Relaxed crystal structures

SrAgP (I41md), relaxed in r2SCAN:
{"group": "I4_1md", "cell": {"a": 4.324, "c": 15.198}, "sites": [["Sr", "4a", 0, 0, 0], ["Ag", "4a", 0, 0, 0.5839], ["P", "4a", 0, 0, 0.4177]]}
